Relaxed structures from a DFT study of the aqueous oxidation of the Si-Si bond of SiH(SiH3)(OH)-SiH3 (a cluster model of silicon) by HO2⁻; 3 further explicit waters, multistep oxidation

They can include metastable forms and fragments. Learned potentials proposed many of the starting structures.

The reactants' complex (15 H, 6 O and 3 Si atoms, charge -1, singlet), relaxed in B3LYP-D4 in a continuum of water:
24
pbc="F F F"
O -1.034 -0.306 -0.194
Si -0.776 0.911 0.846
Si 1.144 0.586 2.183
Si -0.54 2.986 -0.254
O 0.472 -0.463 -2.287
O 1.754 -0.067 -1.747
O -3.378 -0.473 -1.44
O 2.294 -2.306 -0.323
O -0.253 -2.706 0.528
H -0.143 -0.374 -1.479
H -1.914 1.086 1.81
H 1.128 -0.734 2.876
H 2.401 0.649 1.387
H 1.234 1.639 3.235
H -1.724 3.298 -1.106
H -0.389 4.103 0.723
H 0.656 3.007 -1.141
H 2.029 -0.873 -1.23
H -2.497 -0.393 -0.972
H -3.351 0.208 -2.128
H 2.83 -2.115 0.462
H 1.387 -2.512 0.027
H -0.717 -3.346 -0.032
H -0.611 -1.804 0.256

The products' complex (15 H, 6 O and 3 Si atoms, charge -1, singlet), relaxed in B3LYP-D4 in a continuum of water:
24
pbc="F F F"
O -0.407 -0.865 0.414
Si 1.187 -0.953 0.555
Si 2.178 -1.596 -1.486
Si 1.567 2.128 0.724
O 1.853 0.526 0.953
O -2.759 2.136 0.192
O -1.837 0.428 2.227
O -1.831 -3.011 -0.288
O -1.345 0.539 -1.644
H -0.962 -0.001 -0.891
H 1.627 -1.859 1.657
H 3.662 -1.714 -1.393
H 1.882 -0.594 -2.55
H 1.661 -2.911 -1.964
H 0.51 2.606 1.649
H 2.824 2.864 0.999
H 1.138 2.391 -0.673
H -2.493 1.615 0.983
H -1.206 0.9 2.791
H -1.268 -0.082 1.575
H -1.801 -3.027 -1.255
H -1.285 -2.214 -0.033
H -0.592 1.032 -2.002
H -2.303 1.662 -0.54

An intermediate (15 H, 6 O and 3 Si atoms, charge -1, singlet), relaxed in B3LYP-D4 in a continuum of water:
24
pbc="F F F"
O 1.466 0.951 -0.034
Si 0.998 -0.366 -1.043
Si 2.121 -2.43 -0.87
Si -0.724 -0.288 -2.669
O -0.316 -0.791 0.177
O 0.163 -1.194 1.501
O -1.839 2.516 2.461
O -2.46 0.803 0.452
O 0.669 1.301 2.519
H 0.992 1.372 1.588
H 1.987 0.123 -2.157
H 2.457 -2.919 -2.243
H 1.404 -3.552 -0.193
H 3.435 -2.297 -0.167
H -0.985 1.125 -3.082
H -0.203 -0.975 -3.891
H -2.061 -0.889 -2.388
H 2.198 1.458 -0.411
H -2.161 1.889 1.763
H -2.344 2.29 3.257
H -3.227 0.222 0.559
H -1.677 0.192 0.366
H 0.293 -0.327 1.966
H -0.188 1.786 2.539
